Relaxed structures from a DFT study of interstitial O next to interstitial O in SiC (P63mc)

They can include metastable forms and reference structures, such as a clean host or a free molecule. Learned potentials proposed many of the starting structures, and made any amorphous part.

A periodic cell (C80O2Si80), relaxed in HSE06:
162
Lattice="-6.1457 10.6446 0 7.6821 -2.6612 -10.0564 -12.2914 -5.3223 0" pbc="T T T"
Si 1.535 2.654 -10.051
Si -0.014 5.321 -10.055
Si 3.058 5.315 -10.052
Si -6.204 -0.074 -10.033
Si 0.046 -0.057 -10.026
Si -3.073 -0.044 -10.042
Si -4.766 2.469 -9.893
Si -1.383 2.476 -9.888
C -6.147 -5.323 -8.183
C -3.067 -5.326 -8.184
C -7.694 -2.667 -8.177
C -4.611 -2.659 -8.187
C -1.527 -2.664 -8.18
C 1.545 -2.67 -8.169
C 4.612 -2.665 -8.183
C -9.229 -0.005 -8.165
C -3.07 -0.011 -8.158
C 3.07 -0.004 -8.174
C -7.689 2.647 -8.176
C -10.758 2.657 -8.18
C 1.536 2.653 -8.16
C -6.136 5.316 -8.184
C -3.068 5.286 -8.216
C -0.003 5.318 -8.171
C -6.175 -0.02 -8.149
C 0.023 -0.021 -8.139
C -4.652 2.619 -8.066
C -1.495 2.622 -8.061
Si -4.609 -6.212 -7.558
Si -6.15 -3.543 -7.565
Si -3.07 -3.544 -7.568
Si 4.602 -0.892 -7.559
Si -7.675 4.423 -7.563
Si 0.002 -3.555 -7.545
Si -7.701 -0.902 -7.526
Si -4.62 -0.887 -7.548
Si -1.529 -0.897 -7.532
Si 1.55 -0.902 -7.521
Si -6.189 1.744 -7.484
Si -3.074 1.748 -7.498
Si 0.037 1.743 -7.476
Si -9.229 1.771 -7.537
Si 3.075 1.766 -7.537
Si -4.621 4.42 -7.539
Si -1.521 4.422 -7.533
Si 1.533 4.43 -7.533
Si -3.067 7.092 -7.543
Si 0.001 7.097 -7.541
C -7.703 -6.221 -5.688
C -6.151 -3.529 -5.688
C -3.07 -3.529 -5.691
C -4.615 -0.863 -5.669
C -12.29 1.779 -5.651
C -10.756 4.445 -5.677
C -7.661 4.425 -5.69
C -4.603 4.437 -5.652
C -6.145 7.094 -5.654
C -3.07 7.087 -5.657
C -9.218 -3.552 -5.645
C -10.76 -0.888 -5.643
C -7.695 -0.888 -5.639
C -1.534 -0.885 -5.642
C 1.541 -0.896 -5.637
C -9.228 1.781 -5.646
C -6.169 1.77 -5.615
C -3.073 1.774 -5.625
C 0.017 1.763 -5.607
C -1.537 4.438 -5.647
Si -6.178 -5.314 -5.108
Si -4.61 -2.634 -5.086
Si -9.186 5.332 -5.109
Si -10.745 -2.66 -5.01
Si -7.683 -2.661 -5.028
Si -1.537 -2.661 -5.034
Si -12.291 0.008 -5.023
Si -9.225 0.008 -5.02
Si -6.156 0.001 -5.021
Si -3.074 0.003 -5.026
Si 0.006 -0.01 -5.009
Si 3.075 -0.006 -5.024
Si -13.825 2.665 -5.024
Si -10.758 2.679 -5.018
Si -7.697 2.67 -5.009
Si -4.618 2.661 -5.021
Si -1.53 2.662 -5.018
Si -6.145 5.32 -5.032
Si -3.071 5.32 -5.022
Si -4.607 7.975 -5.026
C -12.371 5.364 -3.278
C -9.142 5.367 -3.277
C -4.609 -2.616 -3.221
C -9.226 -5.323 -3.137
C -10.749 -2.655 -3.131
C -7.686 -2.647 -3.137
C -12.291 0.009 -3.14
C -9.222 0.012 -3.136
C -6.15 0.017 -3.143
C -3.071 0.017 -3.146
C 0.001 0 -3.131
C -13.819 2.675 -3.14
C -10.758 2.682 -3.131
C -7.701 2.686 -3.13
C -4.613 2.671 -3.139
C -1.532 2.671 -3.139
C -6.14 5.325 -3.142
C -3.071 5.326 -3.142
C -7.676 7.996 -3.142
C -4.609 7.98 -3.142
Si -10.756 6.207 -2.758
Si -10.753 -4.434 -2.512
Si -7.682 -4.429 -2.536
Si -12.286 -1.765 -2.513
Si -9.216 -1.762 -2.511
Si -6.144 -1.754 -2.539
Si -3.07 -1.755 -2.542
Si -13.828 0.899 -2.515
Si -10.756 0.907 -2.515
Si -7.687 0.911 -2.515
Si -4.611 0.898 -2.517
Si -1.531 0.897 -2.517
Si -15.359 3.542 -2.514
Si -12.274 3.612 -2.479
Si -9.245 3.618 -2.474
Si -6.157 3.551 -2.511
Si -3.073 3.553 -2.514
Si -7.682 6.216 -2.537
Si -4.609 6.207 -2.514
Si -6.142 8.871 -2.511
O -10.759 4.881 -1.631
O -10.745 6.864 -0.98
C -10.749 -4.443 -0.623
C -12.281 -1.776 -0.626
C -9.204 -1.789 -0.623
C -6.164 -1.711 -0.636
C -3.039 -1.696 -0.638
C -13.853 0.843 -0.624
C -10.752 0.861 -0.624
C -7.673 0.87 -0.623
C -4.605 0.899 -0.624
C -1.515 0.91 -0.629
C -12.378 3.425 -0.569
C -9.14 3.437 -0.566
C -15.381 3.531 -0.62
C -6.139 3.544 -0.616
C -3.073 3.539 -0.625
C -13.796 6.185 -0.618
C -7.716 6.193 -0.615
C -4.621 6.204 -0.622
C -6.157 8.861 -0.621
C -10.755 5.568 -0.435
Si -13.817 -2.65 -0.007
Si -10.748 -2.667 -0.008
Si -7.663 -2.669 -0.007
Si -12.295 -0.009 -0.011
Si -9.21 -0.013 -0.006
Si -6.152 0.032 -0.001
Si -3.045 0.053 -0.008
Si -4.606 2.666 -0.002
Si -15.369 5.305 -0.004
Si -3.09 5.302 -0.004
Si -10.747 8.237 -0.005
Si -6.144 10.64 -0.005

A periodic cell (C80O2Si80, charge -2), relaxed in HSE06:
162
Lattice="-6.1457 10.6446 0 7.6821 -2.6612 -10.0564 -12.2914 -5.3223 0" pbc="T T T"
Si -7.672 -2.677 -10.053
Si -9.226 0.02 -10.052
Si -6.149 -0.002 -10.055
Si -4.602 -7.873 -9.982
Si -6.046 -5.373 -9.983
Si -3.133 -5.357 -10.02
O -4.518 -6.158 -9.228
C -2.631 -5.065 -8.213
C -7.68 -2.652 -8.163
C -4.601 -2.682 -8.171
C 4.59 -2.675 -8.162
C 1.551 -2.647 -8.175
C -1.445 -2.544 -8.19
C -9.206 0.005 -8.162
C -6.148 0.001 -8.169
C -3.079 0 -8.174
C 0.004 0.044 -8.181
C 3.012 0.006 -8.174
C -1.545 2.644 -8.177
C -7.692 2.683 -8.17
C -4.605 2.661 -8.171
C 1.543 2.675 -8.176
C -5.999 5.347 -8.187
C -3.032 5.315 -8.175
C -0.019 5.264 -8.176
C -6.348 -5.296 -8.081
C -10.832 2.475 -8.08
Si -2.954 -3.39 -7.557
Si -7.486 4.463 -7.556
Si -4.918 -6.387 -7.52
Si -6.164 -3.566 -7.506
Si 0.03 -3.527 -7.546
Si -7.687 -0.888 -7.541
Si -4.617 -0.898 -7.548
Si 1.508 -0.874 -7.546
Si 4.502 -0.893 -7.511
Si -1.511 -0.825 -7.547
Si -9.24 1.772 -7.505
Si -6.153 1.777 -7.544
Si -3.08 1.765 -7.545
Si 0.009 1.795 -7.545
Si 3.071 1.777 -7.545
Si -4.542 4.434 -7.542
Si -1.532 4.404 -7.544
Si 1.543 4.442 -7.544
Si -0.056 7.005 -7.511
Si -3.076 7.089 -7.542
O -3.526 -5.584 -7.24
C -9.224 -3.551 -5.652
C -3.065 -3.518 -5.668
C -10.759 -0.885 -5.651
C -4.622 -0.892 -5.659
C -1.542 -0.876 -5.656
C 1.509 -0.888 -5.653
C -6.15 1.771 -5.652
C -3.082 1.766 -5.655
C -0.002 1.779 -5.653
C -7.652 4.431 -5.668
C -1.549 4.414 -5.651
C -6.151 7.098 -5.652
C -7.749 -6.234 -5.628
C -6.154 -3.559 -5.62
C -7.689 -0.889 -5.646
C -12.345 1.728 -5.628
C -9.23 1.777 -5.619
C -4.604 4.43 -5.649
C -3.095 7.083 -5.646
C -10.935 4.332 -5.537
Si -9.3 5.277 -5.192
Si -6.214 -5.349 -4.984
Si -10.755 -2.658 -5.025
Si -7.686 -2.665 -5.02
Si -4.608 -2.669 -5.032
Si -1.54 -2.657 -5.023
Si -9.224 0.002 -5.019
Si -6.151 -0.002 -5.033
Si -3.086 -0.007 -5.036
Si -0.013 0.004 -5.023
Si 3.044 -0.006 -5.025
Si -10.812 2.617 -4.984
Si -1.546 2.65 -5.024
Si -7.686 2.67 -5.031
Si -4.612 2.658 -5.027
Si -6.146 5.323 -5.025
Si -3.076 5.312 -5.018
Si -0.018 5.302 -5.023
Si -4.622 7.984 -5.023
Si -1.564 7.967 -5.011
C -9.219 -5.326 -3.157
C -12.296 0.001 -3.156
C -3.085 -0.008 -3.161
C -9.231 5.315 -3.207
C -10.754 -2.659 -3.149
C -7.686 -2.661 -3.137
C -4.608 -2.666 -3.147
C -9.22 -0.002 -3.137
C -6.148 -0.001 -3.149
C -0.006 0.001 -3.148
C -10.767 2.633 -3.106
C -13.837 2.655 -3.129
C -7.681 2.667 -3.146
C -4.608 2.66 -3.142
C -1.541 2.654 -3.149
C -12.321 5.325 -3.107
C -6.141 5.326 -3.143
C -3.073 5.317 -3.135
C -7.679 7.987 -3.141
C -4.613 7.987 -3.138
Si -10.747 -4.444 -2.525
Si -7.696 -4.432 -2.497
Si -12.296 -1.764 -2.525
Si -9.219 -1.773 -2.493
Si -6.142 -1.776 -2.519
Si -3.073 -1.778 -2.516
Si -13.827 0.881 -2.505
Si -10.759 0.873 -2.496
Si -7.681 0.892 -2.52
Si -4.609 0.885 -2.515
Si -1.55 0.878 -2.514
Si -12.298 3.543 -2.501
Si -3.065 3.541 -2.487
Si -15.368 3.552 -2.507
Si -9.227 3.556 -2.536
Si -6.143 3.552 -2.516
Si -10.752 6.196 -2.534
Si -7.701 6.2 -2.541
Si -4.607 6.213 -2.504
Si -6.147 8.88 -2.487
C -10.684 -4.471 -0.689
C -12.287 -1.696 -0.69
C -1.588 0.856 -0.661
C -9.203 -1.765 -0.62
C -6.125 -1.768 -0.632
C -13.826 0.895 -0.616
C -10.745 0.893 -0.611
C -7.668 0.903 -0.634
C -4.613 0.889 -0.625
C -15.355 3.547 -0.618
C -12.292 3.547 -0.612
C -3.05 3.538 -0.607
C -9.216 3.555 -0.634
C -6.138 3.557 -0.628
C -13.815 6.216 -0.61
C -10.747 6.205 -0.632
C -7.682 6.208 -0.638
C -4.6 6.217 -0.615
C -9.216 8.863 -0.626
C -6.142 8.895 -0.606
Si -7.667 -2.646 -0.011
Si -12.287 0.003 -0.011
Si -9.199 0.007 -0.012
Si -6.14 0.007 -0.007
Si -3.078 -0.006 -0.004
Si -10.749 2.663 -0.005
Si -7.675 2.676 -0.012
Si -4.593 2.668 -0.004
Si -15.357 5.325 -0.01
Si -12.285 5.325 -0.004
Si -9.213 5.323 -0.01
Si -6.14 5.332 -0.009
Si -10.742 7.979 -0.008
Si -7.667 7.99 -0.008

A periodic cell (C80O2Si80), relaxed in DD-r2SCAN (15.1% exact exchange):
162
Lattice="-6.1389 10.6329 0 7.6736 -2.6582 -10.0476 -12.2778 -5.3164 0" pbc="T T T"
Si -6.197 -0.071 -10.024
Si 0.045 -0.055 -10.018
Si -3.07 -0.044 -10.032
Si 1.533 2.653 -10.043
Si -0.015 5.317 -10.046
Si 3.054 5.311 -10.044
Si -4.761 2.469 -9.885
Si -1.382 2.475 -9.881
C -6.141 -5.315 -8.176
C -3.065 -5.318 -8.177
C -7.686 -2.662 -8.17
C -4.607 -2.654 -8.18
C -1.526 -2.66 -8.173
C 1.542 -2.665 -8.163
C 4.606 -2.66 -8.176
C -9.219 -0.003 -8.158
C -3.068 -0.01 -8.151
C 3.066 -0.002 -8.167
C -7.681 2.646 -8.168
C -10.747 2.656 -8.173
C 1.534 2.652 -8.153
C -6.13 5.312 -8.177
C -3.065 5.282 -8.212
C -0.004 5.314 -8.164
C -6.169 -0.019 -8.142
C 0.022 -0.019 -8.132
C -4.647 2.617 -8.061
C -1.494 2.62 -8.056
Si -4.605 -6.203 -7.551
Si -6.144 -3.537 -7.558
Si -3.068 -3.538 -7.561
Si 4.597 -0.889 -7.552
Si -7.667 4.42 -7.556
Si 0.002 -3.549 -7.538
Si -7.693 -0.899 -7.52
Si -4.616 -0.885 -7.54
Si -1.527 -0.894 -7.525
Si 1.547 -0.898 -7.515
Si -6.183 1.744 -7.478
Si -3.071 1.748 -7.492
Si 0.036 1.743 -7.47
Si -9.22 1.771 -7.531
Si 3.071 1.766 -7.53
Si -4.617 4.416 -7.534
Si -1.52 4.418 -7.528
Si 1.53 4.427 -7.527
Si -3.064 7.087 -7.537
Si 0 7.091 -7.534
C -7.694 -6.212 -5.682
C -6.145 -3.523 -5.683
C -3.067 -3.523 -5.686
C -4.61 -0.86 -5.664
C -10.744 4.442 -5.672
C -7.654 4.423 -5.685
C -3.067 7.081 -5.652
C -9.209 -3.546 -5.64
C -10.749 -0.885 -5.638
C -7.688 -0.884 -5.635
C -1.533 -0.882 -5.638
C 1.538 -0.893 -5.632
C -12.278 1.779 -5.646
C -9.218 1.781 -5.642
C -6.162 1.77 -5.611
C -3.07 1.774 -5.621
C 0.016 1.763 -5.603
C -4.599 4.434 -5.648
C -1.536 4.435 -5.643
C -6.139 7.088 -5.649
Si -6.172 -5.306 -5.101
Si -4.606 -2.629 -5.08
Si -9.177 5.328 -5.102
Si -9.207 -5.32 -5.02
Si -10.734 -2.655 -5.006
Si -7.675 -2.655 -5.025
Si -1.536 -2.656 -5.03
Si -12.278 0.01 -5.019
Si -9.216 0.01 -5.016
Si -6.149 0.004 -5.017
Si -3.071 0.005 -5.021
Si 0.006 -0.008 -5.005
Si -13.81 2.664 -5.02
Si -10.747 2.678 -5.014
Si -7.689 2.669 -5.005
Si -4.613 2.66 -5.016
Si -1.529 2.661 -5.014
Si -6.138 5.316 -5.028
Si -3.069 5.316 -5.019
Si -4.603 7.969 -5.021
C -12.357 5.361 -3.275
C -9.133 5.364 -3.274
C -4.604 -2.611 -3.219
C -9.216 -5.314 -3.135
C -10.738 -2.65 -3.129
C -7.678 -2.642 -3.136
C -12.278 0.011 -3.138
C -9.212 0.014 -3.134
C -6.144 0.019 -3.141
C -3.069 0.019 -3.144
C 0.001 0.002 -3.128
C -13.805 2.674 -3.138
C -10.747 2.681 -3.129
C -7.693 2.685 -3.127
C -4.608 2.67 -3.137
C -1.531 2.67 -3.137
C -6.134 5.321 -3.14
C -3.069 5.322 -3.14
C -7.669 7.989 -3.14
C -4.605 7.974 -3.14
Si -10.744 6.203 -2.75
Si -10.741 -4.428 -2.51
Si -7.674 -4.422 -2.535
Si -12.273 -1.761 -2.511
Si -9.206 -1.758 -2.509
Si -3.068 -1.75 -2.54
Si -6.138 -1.749 -2.538
Si -13.813 0.9 -2.513
Si -10.745 0.908 -2.513
Si -7.679 0.912 -2.513
Si -4.606 0.9 -2.515
Si -1.53 0.898 -2.514
Si -15.343 3.541 -2.512
Si -6.15 3.549 -2.509
Si -12.26 3.61 -2.477
Si -9.236 3.617 -2.472
Si -3.07 3.551 -2.512
Si -7.675 6.212 -2.536
Si -4.604 6.203 -2.513
Si -6.136 8.863 -2.509
O -10.747 4.879 -1.632
O -10.735 6.861 -0.981
C -10.738 -4.436 -0.623
C -12.268 -1.773 -0.626
C -9.194 -1.785 -0.623
C -6.158 -1.706 -0.636
C -3.038 -1.692 -0.637
C -13.839 0.844 -0.624
C -10.741 0.862 -0.624
C -7.665 0.871 -0.623
C -4.6 0.901 -0.624
C -1.515 0.911 -0.628
C -12.364 3.424 -0.568
C -9.131 3.435 -0.565
C -15.365 3.529 -0.62
C -6.133 3.542 -0.615
C -3.071 3.537 -0.625
C -13.781 6.18 -0.618
C -7.709 6.188 -0.615
C -4.616 6.199 -0.621
C -6.151 8.853 -0.621
C -10.744 5.562 -0.431
Si -10.736 -2.662 -0.008
Si -7.655 -2.664 -0.006
Si -13.803 -2.645 -0.007
Si -12.282 -0.007 -0.01
Si -9.2 -0.011 -0.006
Si -6.146 0.034 -0.001
Si 0.001 -0.003 -0.005
Si -3.043 0.054 -0.008
Si -4.601 2.665 -0.002
Si -15.353 5.301 -0.004
Si -3.087 5.298 -0.004
Si -10.736 8.228 -0.008

A periodic cell (C80O2Si80, charge -2), relaxed in DD-r2SCAN (15.1% exact exchange):
162
Lattice="-6.1389 10.6329 0 7.6736 -2.6582 -10.0476 -12.2778 -5.3164 0" pbc="T T T"
Si -4.594 -7.861 -9.972
Si -6.035 -5.366 -9.972
Si -3.129 -5.351 -10.009
Si -7.662 -2.673 -10.043
Si -9.214 0.02 -10.042
Si -6.141 -0.001 -10.045
O -4.51 -6.149 -9.218
C -2.623 -5.057 -8.207
C -4.593 -2.678 -8.164
C 4.587 -2.671 -8.154
C -7.669 -2.648 -8.155
C 1.551 -2.643 -8.167
C -1.443 -2.541 -8.181
C -9.195 0.005 -8.154
C -6.139 0.002 -8.161
C -3.073 0.001 -8.165
C 0.006 0.044 -8.172
C 3.012 0.007 -8.165
C -1.541 2.642 -8.168
C -7.682 2.681 -8.162
C -4.598 2.659 -8.163
C 1.543 2.673 -8.168
C -5.992 5.342 -8.179
C -3.028 5.31 -8.167
C -0.017 5.26 -8.167
C -6.337 -5.29 -8.072
C -10.818 2.474 -8.071
Si -4.908 -6.378 -7.515
Si -6.155 -3.562 -7.498
Si 0.032 -3.522 -7.539
Si -2.949 -3.386 -7.549
Si -7.676 -0.886 -7.533
Si -4.609 -0.896 -7.54
Si 1.509 -0.872 -7.539
Si 4.501 -0.89 -7.503
Si -1.507 -0.825 -7.539
Si -9.229 1.771 -7.497
Si -6.145 1.776 -7.536
Si -3.074 1.764 -7.537
Si 0.011 1.793 -7.537
Si 3.069 1.776 -7.537
Si -4.536 4.431 -7.535
Si -1.529 4.401 -7.536
Si 1.542 4.437 -7.536
Si -7.477 4.46 -7.548
Si -0.053 6.999 -7.503
Si -3.07 7.082 -7.534
O -3.522 -5.578 -7.231
C -3.059 -3.512 -5.663
C -4.615 -0.89 -5.652
C -7.642 4.427 -5.663
C -7.739 -6.226 -5.621
C -6.145 -3.555 -5.614
C -9.212 -3.546 -5.646
C -10.746 -0.883 -5.645
C -7.679 -0.887 -5.64
C -1.538 -0.874 -5.65
C 1.51 -0.886 -5.647
C -12.329 1.727 -5.621
C -9.218 1.777 -5.613
C -6.141 1.77 -5.646
C -3.076 1.765 -5.649
C 0 1.777 -5.647
C -4.596 4.426 -5.643
C -1.545 4.411 -5.645
C -6.142 7.091 -5.646
C -3.09 7.076 -5.64
C -10.922 4.327 -5.53
Si -9.288 5.272 -5.189
Si -6.204 -5.343 -4.979
Si -10.741 -2.654 -5.019
Si -7.675 -2.661 -5.014
Si -4.601 -2.665 -5.026
Si -1.536 -2.653 -5.017
Si -9.211 0.003 -5.013
Si -6.142 -0.001 -5.027
Si -3.08 -0.006 -5.03
Si -0.011 0.005 -5.017
Si 3.044 -0.005 -5.019
Si -10.798 2.616 -4.978
Si -1.542 2.648 -5.018
Si -7.675 2.668 -5.025
Si -4.605 2.656 -5.021
Si -6.137 5.318 -5.019
Si -3.07 5.307 -5.013
Si -0.016 5.298 -5.017
Si -4.614 7.976 -5.018
Si -1.561 7.959 -5.006
C -9.207 -5.319 -3.153
C -12.28 0.002 -3.152
C -3.079 -0.007 -3.157
C -9.219 5.31 -3.202
C -10.74 -2.655 -3.145
C -7.675 -2.657 -3.134
C -4.601 -2.662 -3.143
C -9.208 -0.001 -3.134
C -6.139 0 -3.146
C -0.004 0.002 -3.144
C -10.753 2.632 -3.103
C -13.819 2.654 -3.126
C -7.67 2.665 -3.143
C -4.601 2.658 -3.138
C -1.537 2.652 -3.145
C -12.306 5.32 -3.103
C -6.133 5.321 -3.14
C -3.068 5.313 -3.131
C -7.669 7.979 -3.138
C -4.606 7.979 -3.135
Si -10.732 -4.438 -2.521
Si -7.684 -4.426 -2.494
Si -12.28 -1.76 -2.521
Si -9.206 -1.77 -2.49
Si -6.133 -1.773 -2.515
Si -3.067 -1.775 -2.513
Si -13.809 0.882 -2.502
Si -10.745 0.874 -2.494
Si -7.671 0.892 -2.516
Si -4.602 0.885 -2.512
Si -1.546 0.878 -2.509
Si -15.348 3.548 -2.504
Si -12.283 3.54 -2.497
Si -6.135 3.549 -2.512
Si -3.059 3.538 -2.484
Si -9.215 3.553 -2.532
Si -10.739 6.19 -2.531
Si -7.69 6.194 -2.537
Si -4.6 6.207 -2.501
Si -6.138 8.871 -2.484
C -10.67 -4.465 -0.688
C -12.272 -1.693 -0.689
C -1.584 0.856 -0.659
C -9.19 -1.761 -0.619
C -6.116 -1.764 -0.631
C -13.809 0.895 -0.615
C -10.731 0.893 -0.609
C -7.657 0.903 -0.633
C -4.605 0.89 -0.623
C -15.336 3.544 -0.616
C -12.276 3.545 -0.61
C -3.046 3.535 -0.605
C -9.204 3.551 -0.632
C -6.129 3.554 -0.627
C -13.798 6.21 -0.608
C -10.734 6.199 -0.629
C -7.671 6.202 -0.636
C -4.593 6.211 -0.614
C -9.204 8.854 -0.624
C -6.133 8.885 -0.605
Si -7.656 -2.642 -0.01
Si -12.271 0.004 -0.01
Si -9.187 0.008 -0.011
Si -6.13 0.009 -0.006
Si -3.072 -0.004 -0.003
Si -10.735 2.661 -0.004
Si -7.665 2.674 -0.01
Si -4.586 2.666 -0.002
Si -15.338 5.321 -0.009
Si -12.27 5.32 -0.002
Si -9.201 5.318 -0.008
Si -6.132 5.327 -0.008
Si -10.728 7.971 -0.006
Si -7.657 7.982 -0.007

A periodic cell (C80O2Si80), relaxed in r2SCAN:
162
Lattice="-6.1558 10.6621 0 7.6947 -2.6655 -10.0771 -12.3115 -5.3311 0" pbc="T T T"
Si -6.215 -0.072 -10.053
Si -3.079 -0.045 -10.06
Si 1.537 2.66 -10.072
Si -0.015 5.332 -10.076
Si 3.062 5.326 -10.073
Si 0.045 -0.055 -10.047
Si -4.775 2.476 -9.914
Si -1.385 2.482 -9.909
C -6.158 -5.329 -8.2
C -3.073 -5.332 -8.201
C -7.707 -2.67 -8.194
C -4.619 -2.662 -8.205
C -1.53 -2.667 -8.198
C 1.546 -2.671 -8.187
C 4.619 -2.667 -8.2
C -9.245 -0.003 -8.182
C -6.186 -0.019 -8.166
C -3.076 -0.01 -8.175
C 0.023 -0.019 -8.156
C 3.075 -0.002 -8.192
C -10.777 2.663 -8.197
C -7.702 2.653 -8.193
C 1.538 2.66 -8.177
C -6.147 5.326 -8.201
C -3.074 5.297 -8.235
C -0.004 5.329 -8.188
C -4.66 2.625 -8.085
C -1.498 2.628 -8.08
Si -4.617 -6.22 -7.573
Si 0.002 -3.559 -7.561
Si -6.161 -3.547 -7.58
Si -3.076 -3.548 -7.583
Si -4.628 -0.887 -7.563
Si 4.609 -0.891 -7.574
Si -9.245 1.776 -7.553
Si 3.079 1.771 -7.552
Si -7.688 4.432 -7.578
Si -4.629 4.429 -7.556
Si -1.524 4.431 -7.55
Si -3.073 7.107 -7.559
Si 0 7.111 -7.557
Si -7.715 -0.901 -7.542
Si -1.531 -0.897 -7.547
Si 1.552 -0.901 -7.537
Si -6.2 1.749 -7.5
Si 0.036 1.748 -7.492
Si -3.08 1.753 -7.514
Si 1.535 4.439 -7.549
C -7.716 -6.229 -5.7
C -9.234 -3.556 -5.657
C -6.162 -3.533 -5.7
C -3.076 -3.532 -5.703
C -10.778 -0.887 -5.655
C -7.709 -0.887 -5.652
C -4.623 -0.862 -5.681
C -1.537 -0.884 -5.654
C -12.312 1.784 -5.663
C -9.243 1.785 -5.658
C -7.675 4.434 -5.702
C -4.612 4.446 -5.665
C -1.54 4.447 -5.66
C -10.774 4.454 -5.689
C -6.156 7.108 -5.666
C -3.076 7.1 -5.669
C 1.542 -0.896 -5.649
C -6.179 1.775 -5.628
C -3.078 1.779 -5.637
C 0.016 1.768 -5.62
Si -6.189 -5.32 -5.116
Si -4.619 -2.636 -5.096
Si -9.202 5.343 -5.117
Si -9.232 -5.335 -5.035
Si -10.764 -2.662 -5.02
Si -7.696 -2.662 -5.039
Si -1.54 -2.663 -5.045
Si -12.312 0.01 -5.033
Si -9.241 0.01 -5.03
Si -6.166 0.004 -5.031
Si -3.08 0.005 -5.036
Si 0.006 -0.008 -5.019
Si -13.848 2.671 -5.034
Si -10.776 2.685 -5.028
Si -7.71 2.677 -5.02
Si -4.625 2.667 -5.031
Si -1.533 2.669 -5.028
Si -6.155 5.33 -5.043
Si -3.077 5.33 -5.033
Si -4.615 7.991 -5.036
C -12.392 5.376 -3.285
C -9.158 5.379 -3.285
C -4.617 -2.617 -3.229
C -6.16 0.019 -3.151
C -3.077 0.019 -3.153
C -9.241 -5.329 -3.144
C -10.767 -2.658 -3.138
C -7.699 -2.649 -3.145
C -12.312 0.011 -3.147
C -9.237 0.014 -3.143
C 0.001 0.002 -3.138
C -13.844 2.681 -3.147
C -10.777 2.688 -3.139
C -7.713 2.692 -3.137
C -4.621 2.677 -3.147
C -1.536 2.677 -3.146
C -6.151 5.336 -3.149
C -3.077 5.336 -3.149
C -7.69 8.012 -3.149
C -4.618 7.995 -3.149
Si -10.774 6.222 -2.762
Si -10.771 -4.44 -2.517
Si -7.695 -4.434 -2.543
Si -12.307 -1.766 -2.518
Si -9.231 -1.763 -2.516
Si -6.155 -1.754 -2.545
Si -3.076 -1.755 -2.547
Si -13.852 0.902 -2.52
Si -10.774 0.91 -2.52
Si -7.7 0.914 -2.52
Si -4.619 0.902 -2.523
Si -1.534 0.901 -2.522
Si -15.385 3.55 -2.52
Si -12.295 3.619 -2.484
Si -9.26 3.625 -2.479
Si -6.167 3.559 -2.516
Si -3.079 3.561 -2.519
Si -7.696 6.229 -2.544
Si -4.617 6.22 -2.52
Si -6.153 8.888 -2.517
O -10.777 4.891 -1.639
O -10.764 6.882 -0.984
C -10.767 -4.448 -0.625
C -12.302 -1.777 -0.628
C -9.219 -1.79 -0.625
C -6.175 -1.71 -0.638
C -3.046 -1.696 -0.639
C -13.877 0.847 -0.626
C -10.77 0.864 -0.626
C -7.686 0.874 -0.624
C -4.613 0.903 -0.625
C -1.519 0.914 -0.63
C -12.399 3.432 -0.569
C -9.155 3.444 -0.566
C -15.407 3.539 -0.622
C -3.079 3.547 -0.627
C -6.15 3.552 -0.617
C -13.819 6.197 -0.62
C -7.73 6.205 -0.617
C -4.629 6.216 -0.623
C -6.168 8.877 -0.623
C -10.774 5.575 -0.43
Si -13.841 -2.653 -0.007
Si -10.766 -2.669 -0.007
Si -7.675 -2.671 -0.006
Si -12.316 -0.007 -0.01
Si -9.225 -0.011 -0.006
Si -6.163 0.034 -0.001
Si 0.001 -0.003 -0.004
Si -3.051 0.055 -0.007
Si -4.613 2.673 -0.002
Si -15.395 5.316 -0.003
Si -3.096 5.313 -0.004
Si -10.765 8.253 -0.005
